Relaxed surfaces of RhCo2 (Cmcm)

Miller indices refer to the conventional cell with roughly a = 7.7 Å, b = 4.4 Å, c = 4.2 Å. A slab's termination, or an adsorbate's site, needn't be the most stable one. Unless it was free, the lattice is the bulk crystal's, which may come from another functional.

A (001) slab (12 Co and 6 Rh atoms, net moment 29.3 μB), relaxed in r2SCAN:
18
Lattice="4.383 0 0 2.1915 3.9533 0 0 0 24.7087" pbc="T T F"
Rh 1.524 0 7.161
Co 3.742 1.347 7.245
Co 1.55 2.606 7.245
Rh 3.095 0 9.246
Co 0.856 1.365 9.19
Co 3.048 2.588 9.19
Rh 1.382 0 11.311
Co 3.622 1.372 11.346
Co 5.813 2.582 11.346
Rh 3.001 0 13.398
Co 0.761 1.372 13.363
Co 2.953 2.582 13.363
Rh 1.288 0 15.463
Co 3.527 1.365 15.519
Co 5.718 2.588 15.519
Rh 2.859 0 17.547
Co 5.024 1.347 17.464
Co 2.833 2.606 17.464

A (010) slab (20 Co and 10 Rh atoms, net moment 49.1 μB), relaxed in r2SCAN:
30
Lattice="4.1475 0 0 0 7.9065 0 0 0 23.7575" pbc="T T F"
Rh 3.111 0 7.146
Co 3.111 2.581 7.26
Co 3.111 5.326 7.26
Rh 1.037 3.953 7.699
Co 1.037 1.333 7.86
Co 1.037 6.574 7.86
Co 3.111 1.352 9.306
Co 3.111 6.555 9.306
Rh 3.111 3.953 9.409
Rh 1.037 0 10.003
Co 1.037 2.595 9.996
Co 1.037 5.311 9.996
Co 3.111 2.575 11.537
Co 3.111 5.331 11.537
Rh 3.111 0 11.612
Rh 1.037 3.953 12.146
Co 1.037 1.378 12.22
Co 1.037 6.528 12.22
Co 3.111 1.358 13.762
Rh 3.111 3.953 13.755
Co 3.111 6.549 13.762
Rh 1.037 0 14.348
Co 1.037 2.602 14.451
Co 1.037 5.305 14.451
Co 3.111 2.621 15.898
Co 3.111 5.286 15.898
Rh 3.111 0 16.058
Co 1.037 1.373 16.497
Co 1.037 6.534 16.497
Rh 1.037 3.953 16.612

A (310) slab (20 Co and 10 Rh atoms, net moment 49.2 μB), relaxed in r2SCAN:
30
Lattice="4.1475 0 0 0 7.6715 0 0 0 24.2576" pbc="T T F"
Rh 1.037 5.175 7.201
Co 1.037 0.136 7.362
Co 1.037 2.675 7.408
Co 3.111 1.467 8.002
Co 3.111 3.937 8.04
Rh 3.111 6.581 7.952
Co 1.037 3.972 9.432
Rh 1.037 1.318 9.503
Co 1.037 6.443 9.485
Co 3.111 5.264 10.177
Co 3.111 0.061 10.267
Rh 3.111 2.727 10.302
Co 1.037 0.044 11.708
Rh 1.037 5.106 11.702
Co 1.037 2.574 11.802
Co 3.111 1.342 12.455
Co 3.111 3.871 12.549
Rh 3.111 6.481 12.556
Rh 1.037 1.188 13.956
Co 1.037 3.855 13.991
Co 1.037 6.323 14.081
Rh 3.111 2.598 14.755
Co 3.111 5.144 14.773
Co 3.111 7.615 14.826
Co 1.037 7.65 16.218
Co 1.037 2.448 16.256
Rh 1.037 5.005 16.306
Co 3.111 1.24 16.85
Co 3.111 3.779 16.896
Rh 3.111 6.411 17.056

A (311) slab (24 Co and 12 Rh atoms, net moment 59.3 μB), relaxed in r2SCAN:
36
Lattice="6.0343 0 0 1.2589 6.004 0 0 0 24.6313" pbc="T T F"
Rh 5.488 5.664 7.245
Co 2.658 1.738 7.287
Co 1.051 3.67 7.259
Rh 2.763 5.502 7.432
Co 5.952 1.489 7.534
Co 4.369 3.423 7.516
Co 4.138 1.459 9.118
Rh 2.584 3.51 9.242
Co 6.994 5.6 9.254
Co 1.56 1.146 9.387
Rh 5.968 3.23 9.45
Co 4.428 5.248 9.497
Rh 5.765 1.261 11.193
Co 4.146 3.33 11.229
Co 2.536 5.24 11.16
Rh 3.116 0.974 11.423
Co 6.013 4.917 11.431
Co 1.569 2.985 11.522
Co 5.724 3.019 13.109
Co 1.28 1.087 13.2
Rh 4.177 5.03 13.208
Co 3.148 2.674 13.402
Rh 1.528 4.743 13.439
Co 4.757 0.764 13.471
Co 2.866 0.756 15.134
Rh 1.325 2.774 15.181
Co 5.733 4.858 15.244
Co 0.299 0.404 15.377
Rh 4.71 2.494 15.389
Co 3.156 4.545 15.513
Co 2.925 2.581 17.116
Co 1.341 4.515 17.098
Rh 4.531 0.502 17.199
Co 4.635 4.266 17.345
Rh 1.805 0.34 17.386
Co 6.242 2.334 17.372
